Relaxed structures: Al0.1875Ga0.8125As/MgS on Ge(110)

Each layer is strained to the substrate's lattice, and an alloy is one quasirandom cell.

A superlattice of the two layers (Al6As32Ga26Mg32S32), relaxed in r2SCAN:
128
Lattice="7.9903 0 0 0 11.3 0 0 0 31.9485" pbc="T T T"
Al 0 0.092 1.023
As 1.998 4.357 0.977
As 5.992 4.357 0.977
Al 0 5.729 1.019
Al 3.995 5.73 1.021
As 1.986 9.996 0.984
As 6.005 9.996 0.984
Ga 3.995 0.051 1.075
As 0 1.579 2.967
As 3.995 1.584 2.981
Ga 1.994 3.002 3.001
Ga 5.996 3.002 3.001
As 0 7.222 2.964
As 3.995 7.226 2.964
Ga 1.996 8.643 3.011
Ga 5.994 8.643 3.011
Ga 0 0.162 4.972
Ga 3.995 0.158 4.98
As 1.999 4.396 5.007
As 5.991 4.396 5.007
Ga 0 5.81 4.972
Ga 3.995 5.812 4.971
As 1.997 10.046 5.009
As 5.993 10.046 5.009
As 0 1.566 6.983
As 3.995 1.567 6.986
Ga 1.997 2.981 7.005
Ga 5.993 2.981 7.005
As 0 7.215 6.984
As 3.995 7.214 6.983
Ga 1.999 8.632 7.005
Ga 5.991 8.631 7.005
Al 0 0.158 8.986
Ga 3.995 0.154 8.988
As 1.998 4.395 9.008
As 5.993 4.395 9.008
Al 0 5.803 8.985
Al 3.995 5.803 8.985
As 1.995 10.044 9.009
As 5.995 10.044 9.009
As 0 1.567 10.986
As 3.995 1.567 10.989
Ga 1.998 2.982 11.013
Ga 5.993 2.982 11.013
As 0 7.218 10.984
As 3.995 7.217 10.985
Ga 1.999 8.634 11.015
Ga 5.991 8.634 11.015
Ga 0 0.179 12.997
Ga 3.995 0.176 12.997
As 1.998 4.409 13.015
As 5.993 4.409 13.015
Ga 0 5.83 12.996
Ga 3.995 5.829 12.997
As 1.997 10.058 13.016
As 5.993 10.058 13.016
Ga 1.998 2.888 14.928
Ga 5.993 2.888 14.928
Ga 1.997 8.538 14.929
Ga 5.993 8.538 14.929
As 0 1.514 15.029
As 3.995 1.514 15.028
As 0 7.163 15.029
As 3.995 7.163 15.029
S 1.998 4.109 16.99
S 5.993 4.109 16.99
Mg 0 5.535 17.027
Mg 3.995 5.536 17.027
S 1.998 9.76 16.99
S 5.993 9.76 16.99
Mg 0 11.186 17.027
Mg 3.995 11.186 17.026
S 0 1.268 19.04
S 3.995 1.268 19.039
Mg 1.998 2.665 18.982
Mg 5.993 2.665 18.982
S 0 6.918 19.039
S 3.995 6.918 19.039
Mg 1.998 8.315 18.982
Mg 5.993 8.315 18.982
S 1.998 4.09 20.975
S 5.993 4.09 20.975
Mg 0 5.498 21.012
Mg 3.995 5.498 21.012
S 1.998 9.74 20.975
S 5.993 9.74 20.975
Mg 0 11.148 21.012
Mg 3.995 11.148 21.011
S 0 1.271 22.997
S 3.995 1.271 22.995
Mg 1.998 2.679 22.968
Mg 5.993 2.679 22.968
S 0 6.921 22.996
S 3.995 6.921 22.996
Mg 1.997 8.329 22.967
Mg 5.993 8.329 22.967
S 1.997 4.094 24.959
S 5.993 4.094 24.959
Mg 0 5.503 24.981
Mg 3.995 5.502 24.98
S 1.997 9.744 24.958
S 5.993 9.744 24.958
Mg 0 11.153 24.981
Mg 3.995 11.153 24.979
Mg 1.998 2.668 26.938
Mg 5.992 2.668 26.938
Mg 1.998 8.319 26.937
Mg 5.992 8.319 26.937
S 0 1.26 26.982
S 3.995 1.26 26.976
S 0 6.911 26.98
S 3.995 6.91 26.98
S 1.996 4.084 28.917
S 5.994 4.084 28.917
S 1.999 9.734 28.916
S 5.992 9.734 28.916
Mg 0 5.48 28.962
Mg 3.995 5.477 28.961
Mg 0 11.13 28.966
Mg 3.995 11.138 28.968
Mg 2.008 2.719 30.946
Mg 5.982 2.719 30.946
Mg 2.001 8.374 30.941
Mg 5.99 8.374 30.941
S 0 1.28 30.969
S 3.995 1.278 30.959
S 0 6.928 30.966
S 3.995 6.924 30.965
